Relaxed structures from a DFT study of an adatom of Al on free-standing monolayer 2H-MoSe2

They can include metastable forms and reference structures, such as a clean host or a free molecule. Learned potentials proposed many of the starting structures, and made any amorphous part.

A slab (AlMo36Se72, charge -1), relaxed in HSE06:
109
Lattice="19.6876 0 0 -9.8438 17.05 0 0 0 19" pbc="T T F"
Se 6.547 1.89 6.949
Se 9.842 1.893 6.94
Se 16.406 1.955 6.937
Se 4.913 4.729 6.946
Se 8.199 4.731 6.938
Se 11.485 4.736 6.938
Se 14.766 4.755 6.946
Se -3.274 7.589 6.938
Se 0.002 7.582 6.944
Se 3.28 7.58 6.941
Se 6.56 7.573 6.939
Se 9.848 7.571 6.937
Se 13.135 7.576 6.936
Se -4.908 10.415 6.938
Se -1.636 10.424 6.939
Se 1.641 10.422 6.94
Se 4.923 10.419 6.941
Se 11.507 10.398 6.946
Se -6.547 13.241 6.944
Se 9.883 13.203 6.924
Se -3.285 13.265 6.948
Se -0.001 13.265 6.94
Se 3.278 13.259 6.94
Se -1.65 16.103 6.943
Se 1.644 16.106 6.944
Se -0.017 1.931 6.973
Se 3.256 1.885 6.974
Se 13.134 1.904 6.952
Se 1.639 4.737 6.963
Se -1.643 4.756 6.963
Se 8.212 10.408 6.951
Se 6.569 13.257 6.968
Se -8.272 16.084 7.042
Se -4.952 16.105 6.962
Se 4.939 16.108 6.976
Se 8.188 16.086 7.061
Mo 3.279 0.008 8.627
Mo 9.838 0 8.589
Mo 13.114 0.011 8.598
Mo 16.359 0.145 8.627
Mo 4.914 2.843 8.605
Mo 8.199 2.839 8.589
Mo 11.481 2.847 8.59
Mo -1.665 2.882 8.63
Mo 1.639 2.86 8.63
Mo 14.768 2.878 8.608
Mo -3.287 5.713 8.599
Mo 0.001 5.702 8.607
Mo 3.285 5.694 8.598
Mo 6.559 5.678 8.589
Mo 9.842 5.678 8.586
Mo 13.123 5.692 8.59
Mo -4.912 8.526 8.59
Mo -1.637 8.534 8.592
Mo 1.641 8.529 8.592
Mo 4.919 8.522 8.589
Mo 8.207 8.508 8.588
Mo 11.497 8.507 8.589
Mo -6.535 11.347 8.599
Mo 6.56 11.347 8.598
Mo 9.874 11.33 8.604
Mo -3.274 11.364 8.592
Mo 0.001 11.37 8.589
Mo 3.276 11.365 8.592
Mo 8.3 14.05 8.625
Mo 11.501 14.088 8.624
Mo -4.923 14.203 8.606
Mo -1.64 14.209 8.592
Mo 1.637 14.205 8.592
Mo 4.894 14.184 8.608
Mo -3.289 17.046 8.598
Mo -0.028 0.132 8.673
Se 6.564 1.893 10.244
Se 9.841 1.894 10.236
Se 13.116 1.907 10.243
Se 4.925 4.742 10.247
Se 8.202 4.733 10.236
Se 11.481 4.739 10.237
Se -3.278 7.599 10.248
Se 0.003 7.598 10.249
Se 3.284 7.589 10.243
Se 6.562 7.572 10.236
Se 9.847 7.567 10.236
Se 13.133 7.576 10.241
Se -4.902 10.408 10.247
Se -1.634 10.426 10.242
Se 1.639 10.422 10.241
Se 4.918 10.411 10.242
Se 8.207 10.393 10.241
Se 11.512 10.382 10.247
Se -3.272 13.258 10.244
Se -0.001 13.262 10.241
Se 8.128 16.049 10.238
Se -1.641 16.102 10.242
Se 1.634 16.105 10.241
Se 4.904 16.106 10.244
Se 3.289 1.904 10.272
Se -0.016 2.014 10.346
Se 16.378 1.975 10.314
Se -1.654 4.789 10.259
Se 1.651 4.772 10.259
Se 14.755 4.769 10.251
Se -6.525 13.219 10.275
Se 6.55 13.229 10.252
Se 9.888 13.167 10.319
Se 3.264 13.251 10.254
Se -8.207 16.05 10.259
Se -4.918 16.098 10.257
Al 9.75 16.94 12.076

A slab (AlMo36Se72, charge -2, net moment 1 μB), relaxed in r2SCAN+rVV10:
109
Lattice="19.822 0 0 -9.911 17.1663 0 0 0 19" pbc="T T F"
Se 3.301 1.904 7
Se 6.608 1.908 6.984
Se 9.915 1.908 6.972
Se 13.223 1.917 6.987
Se 16.507 1.945 6.953
Se -1.646 4.762 7.008
Se 1.654 4.762 6.996
Se 4.957 4.767 6.983
Se 8.263 4.77 6.972
Se 11.569 4.772 6.975
Se 14.869 4.778 6.984
Se -3.296 7.632 6.981
Se 0.003 7.629 6.979
Se 3.306 7.631 6.979
Se 6.611 7.632 6.972
Se 9.918 7.632 6.975
Se 13.222 7.633 6.973
Se -4.949 10.495 6.981
Se -1.647 10.493 6.977
Se 1.656 10.491 6.977
Se 4.962 10.495 6.976
Se 8.273 10.492 6.987
Se 11.573 10.487 6.984
Se 9.94 13.323 6.954
Se -6.609 13.358 7.008
Se -3.302 13.353 6.979
Se 0.003 13.354 6.977
Se 3.304 13.351 6.974
Se 6.619 13.358 7.007
Se -4.96 16.216 6.996
Se -1.649 16.213 6.979
Se 1.659 16.215 6.976
Se 4.967 16.219 7.007
Se -0.012 1.888 7.062
Se -8.282 16.212 7.061
Se 8.234 16.198 7.079
Mo 6.616 0 8.638
Mo 9.917 0.005 8.629
Mo 13.204 0.009 8.638
Mo 4.958 2.862 8.644
Mo 8.269 2.864 8.628
Mo 11.558 2.865 8.63
Mo 14.879 2.878 8.649
Mo -3.311 5.733 8.642
Mo 0.017 5.74 8.648
Mo 3.309 5.728 8.638
Mo 6.615 5.728 8.628
Mo 9.914 5.723 8.627
Mo 13.218 5.733 8.632
Mo -4.954 8.583 8.633
Mo -1.64 8.589 8.634
Mo 1.648 8.585 8.632
Mo 4.963 8.585 8.629
Mo 8.261 8.577 8.63
Mo 11.575 8.579 8.632
Mo -6.601 11.431 8.642
Mo 0.003 11.446 8.63
Mo 3.305 11.449 8.632
Mo 6.611 11.43 8.638
Mo 9.933 11.445 8.649
Mo -3.292 11.451 8.634
Mo -4.931 14.31 8.648
Mo -1.652 14.3 8.632
Mo 1.657 14.303 8.632
Mo 4.928 14.29 8.647
Mo 3.336 0.024 8.667
Mo 16.47 0.135 8.667
Mo 1.692 2.877 8.666
Mo 18.095 2.853 8.672
Mo 8.353 14.196 8.667
Mo 11.521 14.246 8.672
Mo 9.894 17.155 8.724
Se 3.334 1.924 10.324
Se 6.624 1.912 10.288
Se 9.914 1.909 10.284
Se 13.204 1.918 10.29
Se -0.009 1.969 10.339
Se -1.656 4.795 10.299
Se 1.668 4.794 10.306
Se 4.969 4.779 10.288
Se 8.265 4.771 10.281
Se 11.563 4.773 10.283
Se 14.858 4.79 10.297
Se -3.299 7.641 10.29
Se 0.005 7.644 10.297
Se 3.311 7.64 10.285
Se 6.611 7.63 10.284
Se 9.916 7.627 10.282
Se 13.22 7.632 10.29
Se -4.942 10.488 10.29
Se -1.643 10.495 10.287
Se 1.655 10.492 10.285
Se 4.956 10.486 10.287
Se 8.264 10.476 10.29
Se 11.578 10.471 10.297
Se -6.585 13.334 10.299
Se -3.288 13.347 10.297
Se 3.291 13.343 10.3
Se 6.6 13.329 10.291
Se 0.003 13.352 10.285
Se -8.21 16.173 10.34
Se -4.925 16.212 10.306
Se -1.639 16.212 10.285
Se 1.649 16.214 10.287
Se 4.932 16.216 10.292
Se 8.161 16.156 10.32
Se 16.478 1.962 10.383
Se 9.94 13.289 10.381
Al 9.82 17.117 12.047

A slab (AlMo36Se72, charge -2, net moment 3 μB), relaxed in r2SCAN+rVV10:
109
Lattice="19.822 0 0 -9.911 17.1663 0 0 0 19" pbc="T T F"
Se 16.483 1.928 6.94
Se 3.324 1.892 6.995
Se 6.612 1.904 6.999
Se 9.915 1.905 6.988
Se 13.215 1.912 7.001
Se -1.65 4.76 7.022
Se 1.653 4.76 7.015
Se 4.96 4.762 6.997
Se 8.262 4.767 6.989
Se 11.566 4.769 6.988
Se 14.865 4.768 7.002
Se -3.299 7.629 6.994
Se 0.001 7.63 6.991
Se 3.304 7.628 6.994
Se 6.611 7.63 6.987
Se 9.916 7.631 6.989
Se 13.22 7.63 6.988
Se -4.952 10.494 6.993
Se -1.652 10.492 6.992
Se 1.653 10.492 6.991
Se 4.958 10.494 6.994
Se 8.268 10.493 6.997
Se 11.569 10.491 7
Se 9.935 13.345 6.995
Se -6.615 13.361 7.017
Se -3.306 13.354 6.995
Se 0 13.353 6.992
Se 3.305 13.353 6.991
Se 6.617 13.358 7.015
Se -4.965 16.217 7.016
Se -1.652 16.211 6.993
Se 1.656 16.211 6.993
Se 4.965 16.218 7.022
Se -0.016 1.922 7.091
Se -8.289 16.232 7.065
Se 8.24 16.222 7.09
Mo 9.911 0.001 8.646
Mo 8.27 2.858 8.645
Mo 11.555 2.865 8.646
Mo 6.613 5.725 8.644
Mo 9.914 5.722 8.642
Mo 13.209 5.73 8.646
Mo -4.955 8.585 8.646
Mo -1.642 8.586 8.648
Mo 1.645 8.587 8.647
Mo 4.963 8.581 8.643
Mo 8.261 8.58 8.644
Mo 11.573 8.578 8.646
Mo -3.302 11.449 8.649
Mo 0.001 11.445 8.646
Mo 3.298 11.451 8.647
Mo -1.654 14.303 8.648
Mo 1.655 14.298 8.648
Mo -0.004 0.004 8.739
Mo 3.316 0.024 8.685
Mo 6.619 -0.001 8.655
Mo 13.202 0.006 8.654
Mo 16.465 0.137 8.682
Mo 18.025 2.839 8.682
Mo 1.753 2.857 8.678
Mo 4.964 2.854 8.661
Mo 14.878 2.855 8.664
Mo 0.009 5.749 8.662
Mo 3.318 5.725 8.652
Mo 16.508 5.732 8.654
Mo -6.599 11.438 8.656
Mo 6.613 11.433 8.652
Mo 9.923 11.444 8.661
Mo 8.314 14.224 8.678
Mo -4.945 14.301 8.662
Mo 4.938 14.287 8.662
Mo 11.55 14.287 8.685
Se 6.627 1.908 10.307
Se 9.914 1.906 10.302
Se 13.198 1.913 10.308
Se -0.016 2.003 10.342
Se -1.663 4.789 10.307
Se 1.669 4.79 10.311
Se 4.971 4.776 10.306
Se 8.265 4.769 10.297
Se 11.561 4.771 10.3
Se 14.854 4.782 10.308
Se -3.302 7.638 10.304
Se 0.002 7.645 10.314
Se 3.308 7.637 10.299
Se 6.611 7.629 10.299
Se 9.915 7.627 10.297
Se 13.219 7.63 10.302
Se -4.946 10.486 10.305
Se -1.649 10.494 10.302
Se 1.652 10.493 10.301
Se 4.953 10.486 10.299
Se 8.262 10.477 10.306
Se 11.574 10.476 10.307
Se -6.591 13.335 10.319
Se -3.293 13.347 10.311
Se 3.293 13.345 10.313
Se 6.598 13.329 10.311
Se 0 13.35 10.301
Se -4.931 16.209 10.319
Se -1.642 16.209 10.305
Se 1.646 16.209 10.303
Se 4.932 16.214 10.308
Se 8.17 16.182 10.343
Se 3.354 1.91 10.363
Se 16.459 1.942 10.424
Se 9.935 13.31 10.363
Se -8.216 16.19 10.365
Al 19.71 0.067 12.06

A slab (AlMo36Se72, charge -2, net moment 1 μB), relaxed in r2SCAN+rVV10:
109
Lattice="19.822 0 0 -9.911 17.1663 0 0 0 19" pbc="T T F"
Se 9.916 13.302 6.944
Se 3.3 1.933 7
Se 6.604 1.912 7.004
Se 9.915 1.908 6.994
Se 13.225 1.913 7.005
Se 16.524 1.943 6.992
Se -1.646 4.758 7.024
Se 1.652 4.758 7.021
Se 4.956 4.772 7.005
Se 8.26 4.769 6.994
Se 11.569 4.77 6.995
Se 14.872 4.776 7.005
Se -3.297 7.631 6.998
Se 0.003 7.626 7
Se 3.303 7.629 6.997
Se 6.607 7.631 6.993
Se 9.915 7.629 6.994
Se 13.22 7.633 6.993
Se -4.95 10.493 6.999
Se -1.648 10.489 6.997
Se 1.654 10.488 6.997
Se 4.957 10.491 6.998
Se 8.265 10.484 7.007
Se 11.566 10.485 7.006
Se -3.298 13.35 6.996
Se 3.304 13.349 6.995
Se -6.609 13.355 7.029
Se 0.003 13.351 6.996
Se 6.616 13.351 7.028
Se -4.962 16.214 7.024
Se -1.652 16.212 7
Se 1.66 16.212 6.999
Se 4.972 16.215 7.027
Se 0.001 1.87 7.074
Se -8.254 16.188 7.101
Se 8.249 16.187 7.103
Mo 9.916 0.004 8.65
Mo 9.914 5.722 8.647
Mo 6.618 0.008 8.659
Mo 13.21 0.009 8.659
Mo 3.353 0.096 8.687
Mo 16.48 0.116 8.688
Mo 1.681 2.864 8.691
Mo 4.952 2.871 8.668
Mo 8.265 2.864 8.65
Mo 11.564 2.864 8.651
Mo 14.876 2.876 8.669
Mo 18.14 2.86 8.692
Mo -3.304 5.734 8.662
Mo 0.006 5.734 8.668
Mo 3.308 5.732 8.661
Mo 6.612 5.731 8.651
Mo 13.217 5.733 8.652
Mo -4.951 8.581 8.652
Mo -1.644 8.583 8.654
Mo 1.651 8.581 8.653
Mo 4.957 8.58 8.651
Mo 8.259 8.571 8.651
Mo 11.569 8.574 8.652
Mo -3.292 11.449 8.654
Mo 0.003 11.443 8.651
Mo 3.3 11.447 8.653
Mo 6.606 11.424 8.66
Mo 9.917 11.449 8.67
Mo 13.222 11.427 8.661
Mo 8.356 14.178 8.688
Mo 11.474 14.179 8.688
Mo -4.922 14.294 8.669
Mo -1.649 14.295 8.653
Mo 1.655 14.297 8.653
Mo 4.93 14.286 8.668
Mo 9.906 17.156 8.745
Se 6.621 1.915 10.312
Se 9.915 1.909 10.304
Se 13.207 1.915 10.312
Se -1.655 4.792 10.324
Se 1.663 4.792 10.325
Se 4.967 4.785 10.313
Se 8.264 4.771 10.303
Se 11.564 4.771 10.303
Se 14.86 4.789 10.315
Se -3.3 7.64 10.311
Se 0.003 7.641 10.316
Se 3.307 7.639 10.311
Se 6.608 7.63 10.307
Se 9.914 7.624 10.305
Se 13.219 7.632 10.309
Se -4.944 10.486 10.31
Se -1.645 10.49 10.308
Se 1.652 10.489 10.307
Se 4.951 10.483 10.309
Se 8.258 10.468 10.313
Se 11.573 10.469 10.314
Se -6.589 13.328 10.314
Se -3.284 13.343 10.321
Se 0.004 13.349 10.307
Se 3.29 13.341 10.321
Se 6.596 13.323 10.314
Se -8.183 16.148 10.343
Se 8.177 16.145 10.338
Se -4.927 16.213 10.317
Se -1.642 16.211 10.306
Se 1.65 16.212 10.306
Se 4.937 16.213 10.314
Se 0.002 1.955 10.369
Se 3.331 1.953 10.372
Se 16.493 1.962 10.383
Se 9.916 13.271 10.432
Al 9.907 17.045 12.056

A slab (AlMo36Se72, charge -2, net moment 1 μB), relaxed in r2SCAN+rVV10:
109
Lattice="19.822 0 0 -9.911 17.1663 0 0 0 19" pbc="T T F"
Se -8.216 16.239 6.941
Se -0.001 1.899 7.032
Se 3.308 1.91 7.008
Se 6.607 1.908 6.996
Se 9.911 1.906 6.996
Se 13.213 1.901 7.005
Se 16.52 1.899 7.025
Se -1.65 4.771 6.997
Se 1.649 4.769 7.001
Se 4.951 4.768 6.995
Se 8.257 4.77 6.996
Se 11.562 4.769 6.995
Se 14.869 4.767 7.001
Se -3.302 7.631 6.998
Se 0.002 7.631 6.999
Se 3.302 7.632 7.001
Se 6.6 7.627 7.007
Se 9.902 7.633 7.006
Se 13.213 7.634 7
Se -4.95 10.489 6.996
Se -1.648 10.492 6.999
Se 1.656 10.493 7.003
Se 4.964 10.499 7.026
Se 8.23 10.475 6.994
Se 11.555 10.5 7.027
Se 0.003 13.349 7
Se -6.611 13.357 7.03
Se -3.303 13.35 7
Se 3.315 13.355 7.022
Se -4.952 16.218 7.009
Se -1.651 16.21 6.995
Se 1.651 16.209 7.007
Se 4.94 16.196 7.004
Se 6.643 13.369 7.076
Se 9.942 13.352 7.104
Se 8.282 16.225 7.102
Mo 8.259 2.861 8.649
Mo 3.296 -0.001 8.672
Mo 6.62 0.003 8.653
Mo -1.661 2.892 8.671
Mo 1.664 2.873 8.662
Mo 4.962 2.868 8.654
Mo 11.559 2.863 8.652
Mo 14.855 2.865 8.66
Mo -3.293 5.727 8.654
Mo -0.007 5.727 8.656
Mo 3.305 5.724 8.654
Mo 6.599 5.716 8.654
Mo 9.91 5.719 8.652
Mo 13.211 5.722 8.651
Mo -4.947 8.588 8.654
Mo -1.65 8.585 8.653
Mo 1.651 8.587 8.656
Mo 4.948 8.574 8.664
Mo 8.244 8.58 8.67
Mo 11.56 8.571 8.66
Mo 9.834 11.349 8.689
Mo -6.576 11.427 8.669
Mo -3.301 11.437 8.655
Mo 0.005 11.442 8.656
Mo 3.293 11.442 8.671
Mo 6.628 11.416 8.694
Mo -4.936 14.312 8.661
Mo -1.648 14.306 8.653
Mo 1.644 14.302 8.663
Mo 4.941 14.326 8.693
Mo 8.275 14.304 8.748
Mo -8.197 14.454 8.689
Mo -9.754 17.145 8.69
Mo -0.007 17.164 8.653
Mo 3.299 17.158 8.669
Mo 6.508 17.162 8.689
Se 0.012 1.929 10.314
Se 3.318 1.924 10.317
Se 6.612 1.91 10.307
Se 9.908 1.908 10.305
Se 13.202 1.915 10.314
Se 16.504 1.93 10.319
Se -1.651 4.787 10.323
Se 1.652 4.778 10.312
Se 4.953 4.768 10.311
Se 8.258 4.766 10.305
Se 11.562 4.769 10.305
Se 14.864 4.777 10.307
Se -3.301 7.632 10.309
Se -0.001 7.633 10.31
Se 3.295 7.625 10.314
Se 6.595 7.611 10.316
Se 9.91 7.616 10.314
Se 13.219 7.626 10.307
Se -4.937 10.481 10.323
Se -1.648 10.489 10.309
Se 1.643 10.486 10.319
Se 4.939 10.474 10.326
Se 11.575 10.47 10.316
Se -3.294 13.349 10.311
Se -0.007 13.347 10.313
Se 3.281 13.348 10.328
Se 10.016 13.311 10.34
Se -6.577 13.353 10.314
Se -4.934 16.22 10.314
Se -1.651 16.211 10.31
Se 1.635 16.213 10.314
Se 8.28 16.307 10.348
Se 8.229 10.439 10.384
Se 6.569 13.328 10.371
Se 4.908 16.213 10.371
Se -8.19 16.254 10.438
Al 8.378 14.358 12.059

A slab (AlMo36Se72, net moment 1 μB), relaxed in HSE06:
109
Lattice="19.6876 0 0 -9.8438 17.05 0 0 0 19" pbc="T T F"
Se 3.265 1.896 6.925
Se 6.551 1.893 6.903
Se 9.842 1.892 6.894
Se 13.132 1.893 6.905
Se 16.418 1.896 6.927
Se -0.002 1.952 6.915
Se -1.647 4.746 6.918
Se 1.642 4.746 6.918
Se 4.916 4.734 6.901
Se 8.2 4.73 6.894
Se 11.484 4.73 6.894
Se 14.768 4.733 6.903
Se -3.282 7.583 6.896
Se -0.002 7.582 6.901
Se 3.278 7.584 6.896
Se 6.557 7.571 6.895
Se 9.842 7.568 6.893
Se 13.126 7.57 6.895
Se -4.921 10.416 6.895
Se -1.642 10.424 6.895
Se 1.64 10.424 6.896
Se 4.918 10.417 6.896
Se 8.196 10.404 6.903
Se 11.488 10.404 6.903
Se -6.569 13.25 6.902
Se 9.84 13.226 6.913
Se -3.293 13.266 6.903
Se -0.001 13.265 6.894
Se 3.29 13.267 6.905
Se 6.566 13.251 6.905
Se -4.947 16.109 6.913
Se -1.648 16.104 6.896
Se 1.645 16.104 6.898
Se 4.943 16.11 6.916
Se -8.254 16.097 6.987
Se 8.247 16.098 6.986
Mo 9.842 0 8.545
Mo 8.202 2.838 8.545
Mo 11.482 2.838 8.546
Mo 6.56 5.678 8.546
Mo 9.842 5.675 8.543
Mo 13.123 5.678 8.547
Mo -4.922 8.524 8.546
Mo -1.643 8.532 8.548
Mo 1.639 8.532 8.549
Mo 4.918 8.524 8.547
Mo 8.199 8.508 8.546
Mo 11.485 8.508 8.546
Mo -3.284 11.365 8.547
Mo -0.002 11.372 8.545
Mo 3.28 11.365 8.548
Mo -1.642 14.21 8.546
Mo 1.638 14.21 8.547
Mo 3.287 0.019 8.579
Mo 16.396 0.019 8.582
Mo -0.004 0.156 8.621
Mo 4.918 2.848 8.56
Mo 14.765 2.848 8.563
Mo -1.65 2.868 8.585
Mo 1.646 2.868 8.584
Mo -3.291 5.699 8.556
Mo -0.002 5.699 8.563
Mo 3.287 5.699 8.555
Mo 9.842 11.331 8.559
Mo -6.552 11.354 8.553
Mo 6.549 11.355 8.555
Mo 8.21 14.116 8.579
Mo 11.475 14.111 8.578
Mo -4.936 14.208 8.559
Mo 4.932 14.209 8.561
Mo -3.285 17.047 8.552
Mo 3.281 17.047 8.555
Se 3.297 1.911 10.228
Se 6.567 1.894 10.2
Se 9.841 1.892 10.195
Se 13.116 1.895 10.202
Se 16.387 1.912 10.23
Se 4.927 4.745 10.205
Se 8.203 4.731 10.195
Se 11.48 4.732 10.195
Se 14.757 4.746 10.206
Se -1.657 4.779 10.216
Se 1.654 4.778 10.215
Se -3.285 7.592 10.202
Se -0.002 7.597 10.205
Se 3.282 7.592 10.202
Se 6.559 7.57 10.196
Se 9.842 7.565 10.195
Se 13.125 7.571 10.196
Se -4.916 10.411 10.201
Se -1.641 10.426 10.197
Se 1.637 10.426 10.197
Se 4.912 10.411 10.202
Se 8.192 10.39 10.202
Se 11.493 10.39 10.201
Se -6.546 13.228 10.224
Se 6.545 13.229 10.224
Se 9.841 13.19 10.235
Se -3.282 13.261 10.196
Se -0.003 13.264 10.196
Se 3.277 13.261 10.198
Se -8.194 16.065 10.212
Se -4.915 16.102 10.211
Se -1.64 16.101 10.197
Se 1.635 16.102 10.198
Se 4.911 16.102 10.214
Se 8.189 16.066 10.216
Se -0.001 2.026 10.305
Al 9.845 16.993 12.107

A slab (AlMo36Se72, net moment 1 μB), relaxed in HSE06:
109
Lattice="19.6876 0 0 -9.8438 17.05 0 0 0 19" pbc="T T F"
Se 3.271 1.888 6.943
Se 6.557 1.894 6.92
Se 9.844 1.896 6.913
Se 13.129 1.906 6.922
Se 16.4 1.942 6.909
Se -1.641 4.735 6.935
Se 1.638 4.719 6.935
Se 4.919 4.731 6.92
Se 8.202 4.735 6.91
Se 11.485 4.74 6.91
Se 14.764 4.751 6.919
Se -3.278 7.582 6.913
Se 0.002 7.571 6.919
Se 3.281 7.572 6.915
Se 6.564 7.577 6.913
Se 9.848 7.576 6.91
Se 13.13 7.581 6.909
Se -4.916 10.42 6.913
Se -1.639 10.42 6.913
Se 1.642 10.418 6.914
Se 4.926 10.419 6.916
Se 8.215 10.417 6.922
Se 11.496 10.41 6.919
Se 9.882 13.231 6.909
Se -6.564 13.261 6.935
Se -3.286 13.265 6.919
Se -0.001 13.263 6.914
Se 3.281 13.261 6.915
Se 6.57 13.261 6.944
Se -4.938 16.109 6.935
Se -1.645 16.105 6.915
Se 1.643 16.106 6.916
Se 4.926 16.109 6.944
Se -0.014 1.864 6.989
Se -8.236 16.105 6.989
Se 8.178 16.088 7.021
Mo 3.285 0.011 8.603
Mo 6.563 0.002 8.572
Mo 9.84 0.002 8.563
Mo 13.112 0.014 8.572
Mo 16.353 0.126 8.601
Mo 1.652 2.839 8.603
Mo 4.925 2.843 8.58
Mo 8.203 2.843 8.563
Mo 11.481 2.85 8.563
Mo 14.763 2.871 8.581
Mo 18.016 2.857 8.602
Mo -3.286 5.699 8.572
Mo 0.001 5.684 8.58
Mo 3.283 5.682 8.572
Mo 6.563 5.682 8.563
Mo 9.844 5.683 8.56
Mo 13.122 5.694 8.563
Mo -4.918 8.527 8.563
Mo -1.639 8.527 8.565
Mo 1.641 8.523 8.565
Mo 4.921 8.52 8.563
Mo 8.209 8.518 8.563
Mo 11.493 8.516 8.563
Mo 6.568 11.348 8.572
Mo 9.868 11.35 8.581
Mo -6.551 11.355 8.572
Mo -3.278 11.367 8.565
Mo 0 11.366 8.563
Mo 3.278 11.366 8.566
Mo 8.286 14.098 8.601
Mo -4.92 14.209 8.58
Mo -1.642 14.21 8.565
Mo 1.639 14.206 8.566
Mo 4.899 14.195 8.582
Mo 11.482 14.174 8.602
Mo 9.835 17.045 8.662
Se 6.574 1.897 10.221
Se 9.844 1.897 10.211
Se 13.112 1.909 10.22
Se 4.93 4.744 10.221
Se 8.206 4.737 10.211
Se 11.481 4.742 10.212
Se -1.651 4.768 10.233
Se 1.649 4.753 10.233
Se 14.753 4.764 10.224
Se -3.281 7.591 10.219
Se 0.002 7.586 10.22
Se 3.284 7.582 10.216
Se 6.565 7.576 10.211
Se 9.847 7.571 10.212
Se 13.129 7.58 10.216
Se -4.91 10.413 10.219
Se -1.637 10.421 10.215
Se 1.639 10.418 10.214
Se 4.92 10.411 10.215
Se 8.209 10.4 10.219
Se 11.503 10.394 10.224
Se -6.54 13.235 10.233
Se 6.551 13.232 10.224
Se -3.273 13.258 10.22
Se -0.001 13.26 10.214
Se 3.267 13.252 10.227
Se 8.11 16.049 10.24
Se -4.903 16.101 10.233
Se -1.636 16.103 10.216
Se 1.633 16.105 10.215
Se 4.891 16.107 10.224
Se -0.015 1.949 10.27
Se 3.305 1.908 10.251
Se 16.371 1.963 10.287
Se 9.886 13.196 10.287
Se -8.164 16.062 10.27
Al 9.726 16.981 12.091

A slab (AlMo36Se72, charge +1), relaxed in HSE06:
109
Lattice="19.6876 0 0 -9.8438 17.05 0 0 0 19" pbc="T T F"
Se 0 1.876 6.935
Se 3.282 1.894 6.891
Se 6.561 1.896 6.87
Se 9.844 1.895 6.861
Se 13.127 1.896 6.87
Se 16.406 1.894 6.891
Se -1.643 4.723 6.885
Se 1.643 4.723 6.885
Se 4.923 4.734 6.87
Se 8.204 4.736 6.86
Se 11.484 4.736 6.86
Se 14.765 4.734 6.87
Se -3.282 7.575 6.865
Se 0 7.568 6.871
Se 3.282 7.575 6.865
Se 6.564 7.577 6.861
Se 9.844 7.577 6.86
Se 13.124 7.577 6.861
Se -4.924 10.42 6.865
Se -1.642 10.418 6.864
Se 1.642 10.418 6.864
Se 4.925 10.42 6.865
Se 8.205 10.42 6.87
Se 11.483 10.42 6.87
Se -6.574 13.265 6.885
Se -3.29 13.266 6.871
Se 0 13.263 6.864
Se 3.29 13.266 6.871
Se 6.575 13.265 6.885
Se 9.844 13.261 6.891
Se -8.218 16.111 6.935
Se -4.931 16.111 6.885
Se -1.643 16.104 6.865
Se 1.643 16.104 6.865
Se 4.931 16.111 6.885
Se 8.218 16.111 6.935
Mo 6.568 0.003 8.524
Mo 9.844 0.002 8.514
Mo 13.12 0.003 8.524
Mo 4.93 2.846 8.531
Mo 8.206 2.844 8.514
Mo 11.482 2.844 8.514
Mo 14.758 2.846 8.531
Mo 0 5.677 8.531
Mo 3.287 5.686 8.524
Mo 6.566 5.684 8.514
Mo 9.844 5.683 8.51
Mo 13.122 5.684 8.514
Mo 16.401 5.686 8.523
Mo -1.642 8.523 8.516
Mo 1.642 8.523 8.516
Mo 4.924 8.524 8.514
Mo 8.204 8.521 8.514
Mo 11.484 8.521 8.514
Mo 14.764 8.524 8.514
Mo -3.283 11.366 8.516
Mo 0 11.367 8.513
Mo 3.283 11.366 8.516
Mo 6.563 11.36 8.524
Mo 9.844 11.357 8.531
Mo 13.125 11.36 8.524
Mo -4.927 14.211 8.531
Mo -1.641 14.21 8.516
Mo 1.641 14.21 8.516
Mo 4.927 14.211 8.531
Mo 0 0 8.606
Mo 3.294 0.018 8.554
Mo 16.394 0.018 8.554
Mo 1.663 2.843 8.554
Mo 18.025 2.843 8.554
Mo 8.213 14.188 8.554
Mo 11.475 14.188 8.554
Se 3.314 1.913 10.204
Se 6.579 1.899 10.173
Se 9.844 1.896 10.165
Se 13.109 1.899 10.173
Se 16.374 1.913 10.204
Se 0 1.95 10.22
Se 4.934 4.747 10.174
Se 8.208 4.738 10.164
Se 11.48 4.738 10.164
Se 14.754 4.747 10.174
Se -1.653 4.757 10.185
Se 1.654 4.757 10.185
Se -3.285 7.584 10.169
Se 0 7.583 10.17
Se 3.285 7.584 10.169
Se 6.564 7.576 10.165
Se 9.844 7.573 10.164
Se 13.123 7.577 10.165
Se -4.918 10.413 10.169
Se -1.64 10.42 10.165
Se 1.64 10.42 10.165
Se 4.918 10.413 10.169
Se 8.2 10.403 10.173
Se 11.488 10.403 10.173
Se -6.55 13.239 10.185
Se 6.551 13.239 10.185
Se 9.844 13.223 10.204
Se -3.276 13.258 10.17
Se 0 13.26 10.165
Se 3.277 13.258 10.17
Se -8.154 16.074 10.22
Se -4.897 16.103 10.185
Se -1.633 16.102 10.169
Se 1.633 16.102 10.169
Se 4.897 16.103 10.185
Se 8.155 16.074 10.22
Al 0 -0.001 12.141
